Relaxed structures: amorphous SiO2/HfO2 with an oxide layer of 75% Sr and 25% Be

Each slab has the added oxide between SiO2 below and HfO2 above. Learned potentials melted, quenched and relaxed it. DFT then relaxed only its middle, for up to 12 steps.

A slab (Be2Hf24O104Si24Sr6), relaxed in r2SCAN:
160
Lattice="10.5 0 0 0 10.5 0 0 0 29" pbc="T T F"
O 0.076 7.246 5.333
O 2.615 6.814 5.509
O 3.907 4.44 5.914
O 7.717 6.801 5.862
O 5.443 2.107 6
O 1.752 9.341 5.975
O 6.523 4.466 6.051
Si 1.427 7.761 6.085
O 3.986 0.092 6.159
O 5.176 6.732 6.152
Si 3.738 6.014 6.342
Si 9.23 7.217 6.262
O 6.92 10.473 6.345
O 9.103 8.836 6.448
Si 5.208 3.607 6.477
Si 6.545 5.991 6.618
Si 5.449 0.635 6.679
Si 2.524 10.424 6.907
O 1.488 1.186 7.133
Si 8.323 10.082 7.116
O 9.348 0.839 7.318
O 10.342 3.313 7.347
O 9.539 5.99 7.306
O 1.266 7.563 7.702
Si 0.108 1.765 7.827
O 3.376 6.123 7.927
O 5.057 3.62 8.093
Si 10.142 4.735 8.127
O 5.37 0.556 8.299
O 6.45 5.825 8.269
O 2.964 9.984 8.426
O 7.96 9.428 8.542
O 1.083 5.178 8.738
Si 2.001 6.512 8.698
Si 5.653 4.68 9.156
Si 4.172 0.146 9.304
O 0.235 1.706 9.449
O 9.289 4.637 9.524
O 2.491 7.275 9.996
O 4.734 9.332 10.001
Si 8.096 9.205 10.125
O 6.656 4.037 10.18
O 3.807 1.291 10.312
O 4.545 5.338 10.346
O 9.563 8.717 10.639
O 7.761 0.158 10.722
O 6.908 8.215 10.821
Si 0.326 2.153 11.012
Si 9.836 4.875 11.068
O 0.047 6.371 11.119
O 0.495 3.733 11.222
Si 5.443 8.822 11.293
O 3.092 3.459 11.439
Si 3.131 1.895 11.631
Si 2.754 7.33 11.564
O 1.594 1.4 11.726
Si 10.438 7.85 11.744
O 9.489 1.762 11.821
Si 3.912 4.78 11.791
Sr 6.786 5.654 11.831
O 4.313 7.824 11.961
Si 8.188 0.885 12.08
O 1.515 8.267 12.071
O 8.851 4.856 12.304
O 2.732 5.87 12.253
O 5.614 9.949 12.416
O 6.88 1.752 12.574
O 4.077 1.5 12.898
O 4.915 4.582 13.014
Si 5.589 0.907 13.162
O 9.703 7.959 13.167
O 8.537 10.389 13.301
O 7.314 8.133 14.127
Si 8.698 8.93 14.089
Sr 4.872 8.537 14.531
O 5.78 0.685 14.707
Be 4.868 4.637 14.861
Sr 1.18 5.536 14.905
O 5.246 6.186 15.04
Sr 7.851 2.113 15.183
Sr 7.656 5.989 15.314
O 2.988 9.752 15.384
O 3.254 4.119 15.498
O 9.425 9.229 15.467
O 9.603 4.151 15.635
Sr 3.632 1.502 15.69
O 6.06 3.792 15.684
O 2.86 6.954 15.838
Be 4.343 6.528 16.252
Hf 2.466 8.634 16.865
O 0.612 7.65 17.081
O 4.734 7.986 17.14
O 7.839 7.904 17.34
O 7.948 0.012 17.437
O 4.883 0.147 17.402
O 7.932 2.744 17.417
O 0.975 5.074 17.434
Hf 2.825 4.156 17.495
O 4.575 5.444 17.465
Hf 9.66 9.117 17.532
O 0.963 10.163 17.46
Hf 9.615 4.035 17.613
O 7.917 5.252 17.561
O 1.833 2.411 17.652
Hf 6.205 3.91 17.797
Hf 6.296 9.23 17.849
O 4.369 2.861 17.88
O 2.668 7.743 18.843
Hf 1.017 1.058 18.892
O 9.914 2.42 18.858
Hf 0.911 6.58 18.899
Hf 4.681 1.234 19.037
Hf 8.11 1.357 18.969
Hf 4.454 6.724 19.04
Hf 7.95 6.656 19.027
O 9.704 7.764 19.145
O 6.366 2.465 19.274
O 6.195 7.819 19.32
O 2.787 5.208 19.396
O 9.736 5.245 19.401
O 9.719 10.439 19.398
O 2.845 0.339 19.471
O 6.205 5.258 19.453
O 6.321 10.451 19.504
O 1.024 1.17 21.122
O 4.514 1.17 21.121
O 8.02 1.165 21.119
O 1.027 6.417 21.103
O 4.51 6.418 21.104
O 8.02 6.412 21.101
O 1.022 3.888 21.315
O 4.522 3.889 21.315
O 8.021 3.883 21.305
O 1.025 9.142 21.305
O 4.52 9.142 21.305
O 8.022 9.138 21.298
Hf 2.771 5.005 21.593
Hf 6.272 4.999 21.589
Hf 9.772 4.999 21.588
Hf 2.772 10.261 21.602
Hf 6.272 10.255 21.597
Hf 9.773 10.255 21.598
Hf 1.022 2.418 22.709
Hf 4.521 2.419 22.708
Hf 8.022 2.416 22.705
Hf 1.024 7.665 22.689
Hf 4.52 7.667 22.69
Hf 8.022 7.664 22.684
O 2.771 1.123 23.084
O 6.272 1.12 23.075
O 9.771 1.118 23.077
O 2.772 3.567 23.128
O 6.275 3.565 23.127
O 9.768 3.563 23.126
O 2.77 6.372 23.068
O 6.27 6.371 23.055
O 9.773 6.368 23.056
O 2.772 8.815 23.121
O 6.274 8.811 23.116
O 9.771 8.808 23.114

A slab (Be2Hf24O104Si24Sr6), relaxed in r2SCAN:
160
Lattice="10.5 0 0 0 10.5 0 0 0 29" pbc="T T F"
O 3.533 9.895 5.408
O 1.272 0.677 5.497
O 3.287 2.171 5.464
O 3.229 7.18 5.757
O 9.991 2.781 5.851
Si 2.821 0.724 6.011
O 2.45 4.68 5.974
O 9.232 0.253 6.2
O 5.011 3.895 6.151
Si 0.002 1.269 6.258
O 7.404 2.807 6.307
Si 3.462 3.5 6.37
Si 3.416 8.642 6.438
Si 2.376 6.126 6.668
Si 8.826 3.444 6.778
O 0.836 6.633 6.83
O 8.62 5.064 6.877
Si 6.089 3.212 7.155
O 1.993 8.897 7.234
O 7.237 9.408 7.325
O 4.726 8.61 7.371
Si 8.752 9.887 7.499
O 3.221 0.674 7.617
O 6.768 6.92 7.571
O 9.786 8.64 7.672
O 0.48 1.343 7.817
Si 0.744 7.982 7.761
O 5.498 1.942 7.977
O 3.233 3.182 7.97
Si 7.53 5.58 7.993
Si 6.188 8.374 7.989
O 6.457 4.384 8.206
O 3.021 6.167 8.183
O 9.069 2.975 8.32
Si 3.953 1.817 8.519
O 8.807 0.345 8.819
Si 9.789 1.639 8.877
O 8.389 5.901 9.33
O 1.117 7.588 9.312
Si 2.522 6.711 9.649
O 6.103 8.26 9.592
O 3.799 1.627 10.07
O 3.542 7.819 10.237
O 10.3 1.829 10.369
O 2.278 5.492 10.66
Si 5.025 8.356 10.825
Sr 0.487 9.935 10.844
Si 8.49 6.196 10.898
O 4.971 9.976 10.984
O 8.567 7.797 11.339
Si 3.916 0.619 11.358
O 7.38 5.355 11.718
O 9.929 5.903 11.653
O 2.513 0.014 11.761
Si 10.291 2.426 11.945
O 1.143 3.356 11.993
O 8.897 3.21 12.146
Si 2.178 4.646 12.09
O 5.235 7.604 12.193
O 3.677 4.006 12.328
O 0.576 8.316 12.392
Si 9.805 7.383 12.454
O 4.417 1.533 12.606
O 6.28 3.324 12.742
Si 7.693 4.12 12.8
O 0.003 1.154 12.869
Si 4.75 3.059 13.126
Sr 2.784 7.781 13.176
O 1.726 5.584 13.27
Sr 2.225 1.384 13.943
O 9.208 7.337 13.92
Sr 6.747 7.011 14.088
O 8.041 4.732 14.215
O 2.487 9.686 14.604
O 4.428 3.064 14.688
O 5.757 9.493 14.7
Sr 10.383 5.375 14.993
Sr 10.395 9.352 15.311
O 1.113 7.368 15.537
O 3.72 7.456 15.599
Hf 4.001 9.49 15.822
O 7.854 0.548 15.866
Si 6.888 9.761 15.853
Be 4.334 2.389 16.05
O 7.756 8.383 15.995
O 3.621 1.017 16.08
O 2.273 5.076 16.079
Si 2.399 6.697 16.213
O 5.875 9.872 17.137
O 1.066 10.385 17.363
O 4.316 2.896 17.527
O 9.493 2.849 17.622
O 6.981 2.872 17.645
O 4.556 5.753 17.578
O 1.754 2.769 17.688
O 7.139 6.116 17.661
O 9.698 6.24 17.655
Hf 8.179 1.201 17.85
O 9.053 9.734 17.843
Hf 2.999 4.51 17.939
O 2.271 6.809 17.875
O 3.502 9.441 17.879
Hf 2.645 0.998 18.005
Hf 8.25 7.803 17.954
Hf 8.165 4.471 18.158
Be 2.839 8.137 18.712
Hf 5.567 6.202 19.128
O 6.638 8.128 19.124
Hf 5.298 9.703 19.129
O 6.646 0.877 19.168
Hf 5.566 2.74 19.171
Hf 0.335 2.846 19.206
Hf 0.493 6.495 19.242
Hf 0.16 9.915 19.164
O 1.422 4.682 19.276
O 1.437 8.337 19.442
O 4.135 1.015 19.534
O 1.396 1.054 19.612
O 9.373 1.142 19.592
O 6.706 4.468 19.552
O 4.135 7.898 19.649
O 4.156 4.409 19.692
O 9.427 4.478 19.702
O 9.434 7.94 19.654
O 0.061 2.76 21.323
O 5.308 2.766 21.307
O 0.06 6.263 21.324
O 5.309 6.267 21.303
O 0.059 9.759 21.321
O 5.307 9.769 21.306
O 2.783 2.766 21.505
O 8.034 2.769 21.512
O 2.78 6.266 21.5
O 8.037 6.27 21.512
O 2.78 9.763 21.502
O 8.033 9.772 21.513
Hf 3.9 1.015 21.788
Hf 9.151 1.019 21.807
Hf 3.899 4.518 21.787
Hf 9.151 4.519 21.808
Hf 3.899 8.015 21.785
Hf 9.151 8.021 21.806
Hf 1.32 2.762 22.902
Hf 6.561 2.77 22.895
Hf 1.319 6.263 22.902
Hf 6.561 6.27 22.892
Hf 1.318 9.761 22.9
Hf 6.559 9.771 22.895
O 0.028 1.012 23.276
O 2.47 1.012 23.32
O 5.269 1.022 23.263
O 7.711 1.022 23.33
O 0.023 4.511 23.28
O 2.466 4.517 23.32
O 5.268 4.523 23.262
O 7.708 4.52 23.325
O 0.024 8.019 23.279
O 2.467 8.01 23.32
O 5.268 8.02 23.259
O 7.708 8.022 23.326

A slab (Be2Hf24O104Si24Sr6), relaxed in r2SCAN:
160
Lattice="10.5 0 0 0 10.5 0 0 0 29" pbc="T T F"
O 6.418 1.572 5.437
O 4.098 6.416 5.439
O 6.151 4.342 5.463
O 1.29 6.825 5.483
O 8.534 3.008 5.61
O 9.166 7.465 5.583
O 7.341 9.453 5.744
O 0.769 2.7 6.009
Si 6.956 3.012 6.007
O 6.619 6.899 6.015
O 4.811 10.078 6.003
O 10.021 4.987 6.072
Si 5.498 5.743 6.071
Si 6.309 0.128 6.197
Si 10.364 6.546 6.213
Si 2.75 7.057 6.178
Si 7.791 7.989 6.297
Si 9.867 3.431 6.418
O 2.774 8.665 6.408
O 2.642 0.963 6.467
Si 3.431 10.082 6.831
Si 2.055 2.389 6.965
O 3.116 3.634 6.986
O 6.863 2.955 7.64
O 5.06 5.32 7.577
O 2.64 6.227 7.571
O 6.517 0.387 7.782
O 10.346 6.828 7.824
Si 3.524 4.917 7.93
O 8.091 8.083 7.905
O 9.66 3.035 7.993
O 3.594 10.123 8.438
O 1.585 2.335 8.524
Si 6.589 1.735 8.667
Si 9.029 7.041 8.744
O 8.13 5.674 8.918
Si 0.186 2.73 9.2
O 5.21 2.052 9.42
O 3.507 4.561 9.507
O 7.69 1.501 9.82
Si 3.47 9.77 10.048
O 0.255 4.088 10.083
O 10.307 1.521 10.193
O 9.318 7.701 10.202
O 6.052 4.662 10.366
Si 7.438 5.462 10.397
O 4.596 8.785 10.509
O 2.008 9.336 10.704
O 3.548 0.737 10.845
Si 4.493 4.55 10.788
O 7.421 9.522 10.798
Si 4.784 1.709 10.942
Si 7.479 0.595 11.147
O 7.02 6.911 11.059
Si 8.102 8.126 11.204
O 8.525 4.75 11.381
O 4.391 3.135 11.623
Si 10.105 4.353 11.552
O 6.052 1.082 11.79
Si 10.18 1.446 11.811
O 3.96 5.652 11.843
O 8.715 0.822 12.146
O 0.497 5.416 12.319
Si 1.675 9.676 12.279
O 0.895 0.617 12.415
O 10.216 2.959 12.395
Sr 4.716 7.927 12.632
O 0.571 8.556 12.718
O 8.457 8.185 12.771
Hf 2.343 5.316 13.056
O 2.96 9.617 13.259
Si 9.802 8.37 13.705
O 2.722 3.767 14.041
O 2.494 6.747 14.301
O 9.952 7.044 14.603
O 9.57 9.681 14.62
Sr 5.039 3.264 14.659
O 5.686 5.554 14.884
O 9.008 2.514 15.059
O 4.859 8.684 15.059
O 1.54 0.393 15.286
Sr 0.94 2.667 15.305
Hf 3.376 10.127 15.389
O 4.589 1.105 15.499
Be 0.359 9.973 15.464
Sr 8.288 5.508 15.61
Sr 7.214 9.716 15.687
Hf 1.151 6.797 15.899
O 0.485 4.917 16.049
Hf 5.087 6.943 16.09
O 0.733 8.768 16.348
O 6.743 2.158 16.422
Si 8.387 2.155 16.468
O 6.977 7.418 16.506
O 2.874 7.05 16.966
O 8.775 0.7 17.17
O 3.683 10.274 17.427
O 8.919 3.411 17.464
Hf 5.23 1.305 17.694
O 10.409 6.701 17.686
O 4.468 3.373 17.761
O 1.415 3.002 17.93
O 6.406 10.126 17.946
O 4.962 6.262 17.968
Hf 0.211 4.663 18.116
Hf 0.176 8.699 18.299
Be 5.222 4.739 18.481
O 1.021 10.475 18.603
O 6.727 4.754 18.784
Hf 3.218 6.741 19.039
Hf 8.005 0.216 19.104
Hf 2.939 3.338 19.128
O 1.845 5.194 19.112
Sr 6.949 7.192 19.115
O 6.638 1.812 19.172
Hf 2.802 10.044 19.228
Hf 7.963 3.382 19.33
O 1.739 8.169 19.314
O 8.955 8.858 19.334
O 3.826 1.43 19.519
O 9.219 1.645 19.749
O 9.441 4.804 19.686
O 4.223 8.466 19.697
O 4.206 4.926 19.762
O 2.855 3.277 21.342
O 8.105 3.277 21.345
O 2.855 6.779 21.342
O 8.105 6.778 21.344
O 2.856 10.277 21.342
O 8.105 10.275 21.344
O 0.132 3.274 21.544
O 5.384 3.276 21.54
O 0.133 6.774 21.543
O 5.384 6.775 21.539
O 0.133 10.275 21.541
O 5.383 10.277 21.539
Hf 4.272 1.527 21.826
Hf 9.522 1.522 21.829
Hf 4.272 5.027 21.825
Hf 9.521 5.024 21.83
Hf 4.271 8.526 21.825
Hf 9.52 8.524 21.83
Hf 1.608 3.274 22.929
Hf 6.857 3.275 22.93
Hf 1.608 6.773 22.929
Hf 6.858 6.775 22.93
Hf 1.609 10.273 22.928
Hf 6.856 10.275 22.929
O 2.905 1.526 23.299
O 8.154 1.524 23.302
O 2.903 5.026 23.297
O 8.153 5.027 23.303
O 2.905 8.526 23.3
O 8.154 8.526 23.304
O 0.463 1.523 23.355
O 5.712 1.527 23.351
O 0.463 5.024 23.357
O 5.712 5.027 23.353
O 0.464 8.524 23.354
O 5.713 8.527 23.351

A slab (Be2Hf24O104Si24Sr6), relaxed in r2SCAN:
160
Lattice="10.5 0 0 0 10.5 0 0 0 29" pbc="T T F"
O 2.559 4.74 5.419
O 4.433 6.752 5.433
O 5.259 4.156 5.489
O 10.474 4.151 5.756
Si 4.066 5.213 5.867
O 2.59 8.597 5.865
O 5.133 9.379 5.929
O 5.955 1.586 5.973
O 10.284 9.016 6.144
O 7.864 3.404 6.167
Si 4.122 8.143 6.272
Si 6.244 3.152 6.353
Si 1.242 4.993 6.371
O 0.971 6.608 6.402
O 7.634 10.082 6.43
Si 6.064 0.06 6.587
Si 1.165 8.214 6.573
Si 9.262 3.897 6.831
Si 8.955 9.348 7.069
O 3.843 5.244 7.466
O 9.126 5.378 7.473
O 8.441 7.936 7.643
O 5.896 3.523 7.899
O 1.379 4.453 7.922
O 4.256 7.725 7.87
O 9.848 2.943 8.045
O 5.434 0.229 8.087
O 1.408 8.662 8.106
O 6.817 6.023 8.246
Si 8.358 6.497 8.323
O 9.446 10.3 8.283
Si 3.867 6.323 8.66
Si 0.545 3.571 9.02
Si 6.134 4.733 8.96
O 1.494 2.425 9.618
O 2.628 6.721 9.563
Si 1.61 7.989 9.592
Si 5.261 0.451 9.741
O 4.894 5.572 9.672
Si 9.516 0.005 9.839
O 3.96 1.465 9.888
O 8.563 6.351 9.936
O 0.247 7.269 9.967
O 0.601 10.429 10.035
O 10.471 4.555 10.139
O 6.852 4.117 10.246
O 6.508 1.315 10.428
O 9.079 1.45 10.452
O 8.726 9.376 10.645
O 5.209 9.593 10.557
Si 2.662 2.022 10.674
Si 10.019 6.02 10.696
Sr 6.772 7.85 10.977
O 2.097 8.789 10.973
Si 7.783 1.386 11.431
Si 1.224 10.135 11.475
O 2.82 3.367 11.559
O 2.233 0.862 11.764
Si 6.537 3.841 11.804
O 7.772 2.861 12.221
Be 8.985 9.524 12.247
O 5.213 3.098 12.287
O 10.069 5.97 12.256
O 7.915 0.299 12.608
O 6.64 5.253 12.619
O 0.138 9.878 12.627
Si 3.759 3.663 12.858
O 3.983 5.318 12.877
O 8.41 8.205 12.89
O 5.333 7.544 12.952
Sr 2.808 7.691 13.168
Si 5.381 6.019 13.434
Sr 9.203 4.386 13.697
Sr 5.828 9.899 13.832
O 3.366 3.028 14.227
Si 8.698 7.778 14.41
O 8.129 6.316 14.831
O 3.814 9.284 14.865
O 5.407 5.785 15.008
O 10.225 7.868 14.958
O 7.795 9.004 15.15
O 2.369 7.104 15.352
O 0.169 4.526 15.509
Sr 10.425 10.356 15.589
O 6.632 3.564 16.096
Hf 0.742 6.355 16.194
Hf 6.916 5.54 16.32
Sr 3.884 3.319 16.53
Hf 3.186 8.562 16.562
Si 7.392 9.19 16.758
O 9.365 1.978 16.866
O 6.39 10.48 16.852
O 1.891 9.932 16.996
O 6.757 7.694 17.061
Hf 0.394 3.335 17.214
O 1.972 4.821 17.176
O 8.572 4.625 17.284
O 8.841 9.615 17.339
O 1.787 1.962 17.464
O 9.869 6.865 17.631
Hf 7.64 2.735 17.677
O 1.885 7.281 17.847
O 5.642 5.538 17.953
O 4.506 9 18.121
O 5.614 2.393 18.281
Be 0.487 7.713 18.59
Hf 5.634 0.294 18.839
Hf 1.847 0.393 18.829
Hf 5.749 7.529 18.92
O 0.222 4.175 18.986
Hf 2.208 5.513 19.081
Hf 9.122 5.484 19.087
O 0.385 9.224 19.077
O 3.545 3.988 19.217
O 6.933 9.219 19.246
Hf 9.131 10.237 19.239
O 7.575 1.186 19.338
O 7.537 3.888 19.363
Hf 5.478 4.165 19.445
O 3.742 0.852 19.489
O 0.124 1.19 19.548
O 3.944 6.654 19.645
O 0.395 6.584 19.741
O 7.427 6.609 19.664
O 2.085 0.05 21.255
O 5.583 0.051 21.255
O 9.086 0.051 21.256
O 2.083 5.301 21.254
O 5.584 5.302 21.254
O 9.085 5.301 21.253
O 2.084 2.576 21.447
O 5.584 2.577 21.45
O 9.082 2.577 21.447
O 2.083 7.828 21.446
O 5.584 7.828 21.449
O 9.084 7.827 21.447
Hf 0.332 1.462 21.737
Hf 3.833 1.461 21.738
Hf 7.333 1.462 21.738
Hf 0.333 6.712 21.736
Hf 3.833 6.713 21.736
Hf 7.333 6.713 21.736
Hf 2.084 4.047 22.837
Hf 5.584 4.048 22.837
Hf 9.084 4.048 22.837
Hf 2.084 9.297 22.838
Hf 5.585 9.298 22.839
Hf 9.085 9.297 22.839
O 0.335 0.092 23.212
O 3.834 0.091 23.213
O 7.334 0.09 23.212
O 0.333 5.342 23.21
O 3.833 5.342 23.21
O 7.336 5.341 23.21
O 0.333 2.901 23.26
O 3.834 2.901 23.263
O 7.333 2.9 23.265
O 0.334 8.149 23.262
O 3.833 8.15 23.262
O 7.334 8.149 23.264

A slab (Be2Hf24O104Si24Sr6), relaxed in r2SCAN:
160
Lattice="10.5 0 0 0 10.5 0 0 0 28" pbc="T T F"
O 8.712 0.802 5.049
O 3.571 0.845 5.216
O 0.924 1.578 5.164
O 3.072 6.178 5.205
O 9.361 3.34 5.291
O 2.744 3.464 5.305
O 6.132 10.405 5.447
O 8.337 8.736 5.49
Si 9.87 1.815 5.629
O 0.664 5.128 5.612
Si 2.43 1.911 5.733
O 8.807 6.131 5.7
O 4.128 8.732 5.675
Si 7.721 10.218 5.793
Si 2.249 4.91 5.853
Si 9.651 4.77 6.035
Si 4.583 10.281 5.974
Si 3.612 7.319 6.261
Si 8.448 7.494 6.531
O 4.711 6.505 7.139
O 9.931 1.533 7.232
O 7.008 7.413 7.225
O 2.352 7.602 7.271
O 2.51 1.845 7.36
O 7.852 10.403 7.405
O 2.392 4.998 7.478
O 4.439 0.126 7.577
O 9.295 4.494 7.607
O 9.434 7.773 7.809
O 7.606 2.42 7.901
O 6.715 4.896 7.989
Si 6.062 6.389 8
Si 8.604 1.15 8.086
Si 2.115 6.365 8.31
Si 3.667 1.329 8.379
Si 7.96 3.932 8.36
O 4.771 2.489 8.755
O 0.636 6.368 8.954
Si 10.248 7.713 9.165
O 0.756 9.005 9.293
O 2.885 0.428 9.501
O 5.867 6.928 9.473
O 9.058 0.85 9.62
O 2.982 6.487 9.718
O 8.222 4.162 9.909
Si 1.817 9.897 10.173
Si 5.111 2.936 10.328
O 9.224 7.538 10.386
O 5.178 4.577 10.513
Si 5.718 6.074 10.823
Si 9.956 1.242 10.914
O 6.401 2.203 10.859
O 10.239 2.884 10.86
O 0.869 0.449 10.984
O 2.623 8.786 11.074
Si 3.026 7.194 11.225
O 3.867 2.501 11.348
Si 8.998 3.939 11.303
O 7.127 6.184 11.585
O 4.625 6.979 11.643
Si 8.689 6.766 11.73
O 9.64 5.379 11.772
Sr 1.834 3.974 12.014
Be 6.783 2.673 12.295
O 9.268 0.96 12.352
O 8.077 3.395 12.445
O 2.196 6.425 12.37
Si 4.381 1.81 12.839
O 4.521 0.234 12.902
O 8.616 7.761 12.931
O 5.665 2.645 13.342
Sr 5.858 8.61 13.282
O 0.194 2.994 13.508
Si 9.97 1.556 13.741
O 3.089 2.299 13.779
O 3.785 8.071 14.217
Be 10.436 4.312 14.328
O 0.396 0.437 14.367
Sr 2.642 10.111 14.485
Hf 2.457 6.764 14.646
O 1.315 4.877 14.763
O 4.023 5.26 14.794
O 8.806 1.83 14.864
O 8.984 4.549 14.857
Sr 9.217 8.904 14.902
O 1.071 8.124 15.124
Hf 3.25 3.603 15.302
O 6.838 8.027 15.436
Si 8.642 3.221 15.691
Sr 6.316 5.458 15.937
O 7.244 3.083 16.473
O 4.543 2.946 16.7
O 2.241 6.559 16.828
O 2.032 3.425 16.861
O 9.77 3.355 16.918
O 2.189 9.967 16.889
O 4.792 10.36 16.935
Sr 0.741 1.347 16.965
O 9.962 9.817 17.02
O 7.324 10.44 17.016
O 10.085 6.694 17.073
O 4.955 6.957 17.087
Hf 6.042 8.681 17.143
Hf 0.972 8.391 17.315
Hf 6.046 1.508 17.355
Hf 0.864 5.051 17.373
O 7.684 5.105 18.226
O 7.606 8.296 18.388
Hf 3.413 10.196 18.54
Hf 8.747 10.237 18.545
Hf 3.433 3.229 18.602
Hf 3.655 6.655 18.557
Hf 8.798 6.713 18.64
O 2.416 1.475 18.706
Hf 8.59 3.317 18.667
O 7.456 1.686 18.776
O 2.247 4.991 18.803
O 2.361 8.34 18.789
O 9.933 1.447 18.993
O 4.888 1.539 19.004
O 4.753 4.892 19.03
O 10.125 4.914 19.041
O 4.88 8.595 19.029
O 10.118 8.457 19.079
O 3.679 3.213 20.688
O 8.933 3.231 20.687
O 3.684 6.702 20.694
O 8.936 6.731 20.686
O 3.678 10.226 20.697
O 8.931 10.22 20.695
O 0.956 3.224 20.889
O 6.208 3.222 20.875
O 0.963 6.725 20.886
O 6.209 6.718 20.877
O 0.957 10.222 20.902
O 6.203 10.223 20.891
Hf 5.087 1.474 21.177
Hf 10.344 1.474 21.18
Hf 5.088 4.969 21.172
Hf 10.344 4.977 21.173
Hf 5.095 8.468 21.175
Hf 10.344 8.472 21.184
Hf 2.428 3.22 22.276
Hf 7.672 3.226 22.268
Hf 2.427 6.716 22.278
Hf 7.677 6.722 22.268
Hf 2.428 10.22 22.285
Hf 7.675 10.224 22.276
O 8.964 1.48 22.642
O 3.717 4.96 22.648
O 8.964 4.981 22.638
O 3.719 8.464 22.642
O 1.277 1.475 22.71
O 3.718 1.473 22.654
O 6.525 1.479 22.701
O 1.274 4.974 22.706
O 6.523 4.973 22.697
O 1.279 8.466 22.715
O 6.528 8.47 22.699
O 8.967 8.473 22.651

A slab (Be2Hf24O104Si24Sr6), relaxed in r2SCAN:
160
Lattice="10.5 0 0 0 10.5 0 0 0 29" pbc="T T F"
O 4.519 5.859 5.341
O 4.384 8.617 5.442
O 6.736 7.377 5.48
O 4.951 3.143 5.675
O 8.844 5.83 5.818
O 5.227 0.574 5.877
Si 5.155 7.275 5.864
O 8.979 3.137 6.017
O 2.621 10.382 6.13
O 0.638 4.596 6.274
Si 4.517 4.554 6.332
Si 4.161 9.939 6.349
Si 8.043 7.101 6.415
O 8.569 0.456 6.523
Si 9.541 4.578 6.534
O 9.036 8.365 6.477
O 1.422 2.11 6.585
Si 5.426 1.963 6.692
Si 8.461 1.982 7.039
O 3.075 4.313 7.025
Si 1.624 3.633 7.139
Si 1.598 0.597 7.165
O 6.899 2.22 7.258
Si 9.264 9.726 7.313
O 5.689 4.797 7.439
O 0.322 10.137 7.358
O 5.017 7.252 7.49
O 7.51 6.721 7.912
O 4.508 1.939 8.046
O 4.37 9.854 7.988
O 9.303 4.631 8.167
Si 6.006 6.187 8.211
O 9.339 2.092 8.42
O 2.257 0.732 8.644
O 1.1 3.578 8.692
Si 3.866 0.668 8.83
O 8.564 9.489 8.78
Si 10.008 3.449 9.052
O 5.514 6.04 9.706
O 4.418 0.48 10.335
Si 8.616 9.753 10.37
O 7.19 0.082 10.548
O 9.558 3.797 10.569
O 9.9 0.156 10.835
Be 8.759 5.074 11.127
Si 5.681 5.262 11.133
O 7.269 4.931 11.153
O 8.55 8.37 11.201
Si 5.701 10.475 11.248
O 4.987 3.858 11.422
Sr 7.402 2.588 11.648
O 5.526 8.971 11.818
O 0.481 7.752 11.97
O 3.044 8.237 12.048
O 5.16 6.433 12.148
Si 0.139 0.717 12.231
O 0.934 2.091 12.22
O 9.313 5.962 12.218
O 5.8 1.031 12.417
Si 9.4 7.574 12.388
Si 4.54 7.849 12.551
Sr 3.699 2.253 12.727
Si 1.626 8.482 12.819
O 1.15 10.059 12.848
O 9.182 0.874 13.084
Sr 0.435 4.385 13.359
O 8.991 8.215 13.801
O 4.671 8.139 14.142
O 8.749 3.196 14.191
Sr 6.731 9.406 14.164
O 1.749 7.837 14.298
O 3.691 5.755 14.365
Si 8.764 1.594 14.492
O 4.938 3.388 14.648
O 4.772 0.512 14.757
O 6.507 5.504 14.81
O 2.434 1.464 14.859
O 7.355 1.049 15.03
Si 4.961 4.979 15.016
Be 3.329 0.202 15.076
O 9.945 5.59 15.298
O 9.911 1.014 15.521
O 1.468 3.836 15.548
Hf 3.349 7.367 15.629
Hf 8.087 4.659 15.666
Hf 5.578 1.866 15.945
Sr 10.428 8.449 15.887
O 2.88 9.517 15.931
Si 2.246 2.529 16.031
O 7.04 3.207 16.51
O 4.605 5.427 16.587
O 3.657 2.744 16.836
O 9.717 3.252 16.938
O 1.795 6.626 16.894
Si 10.149 1.705 16.961
Hf 0.342 5.106 17.047
O 1.284 1.686 17.221
O 4.463 8.071 17.409
O 5.023 0.585 17.527
O 8.645 5.514 17.491
O 8.417 8.549 17.696
Hf 3.296 9.772 17.907
O 9.437 0.905 18.147
O 1.833 4.113 18.136
O 1.459 8.941 18.083
Hf 3.892 4.4 18.181
Sr 8.07 3.243 18.808
O 5.553 3.341 18.777
O 0.026 6.285 18.882
Hf 8.54 7.007 18.996
Hf 1.739 7.305 19.095
O 3.015 0.825 19.21
O 3.518 6.115 19.185
O 6.695 6.121 19.185
Hf 5.184 7.383 19.234
Hf 8.345 10.004 19.167
Hf 1.581 2.436 19.314
Hf 5.009 1.56 19.369
O 6.909 0.957 19.476
O 3.44 8.644 19.733
O 6.792 8.691 19.745
O 10.346 3.225 19.812
O 9.835 8.758 19.817
O 3.323 3.256 19.875
O 1.502 2.117 21.417
O 4.994 2.115 21.418
O 8.489 2.115 21.419
O 1.498 7.373 21.392
O 4.992 7.369 21.396
O 8.49 7.37 21.393
O 1.498 4.644 21.602
O 4.994 4.642 21.612
O 8.494 4.641 21.608
O 1.501 9.9 21.59
O 5.003 9.898 21.593
O 8.498 9.899 21.591
Hf 3.245 3.526 21.904
Hf 6.743 3.527 21.905
Hf 10.247 3.529 21.9
Hf 3.25 8.781 21.872
Hf 6.749 8.78 21.875
Hf 10.249 8.784 21.87
Hf 1.501 0.86 22.994
Hf 5.001 0.859 22.997
Hf 8.499 0.859 22.996
Hf 1.498 6.122 22.981
Hf 4.994 6.122 22.988
Hf 8.496 6.121 22.983
O 3.243 7.413 23.349
O 10.245 7.414 23.342
O 3.248 2.154 23.379
O 6.743 2.156 23.38
O 10.248 2.155 23.369
O 3.243 4.971 23.424
O 6.746 4.974 23.423
O 10.248 4.974 23.417
O 6.743 7.414 23.351
O 3.252 10.21 23.409
O 6.753 10.211 23.414
O 10.25 10.211 23.409
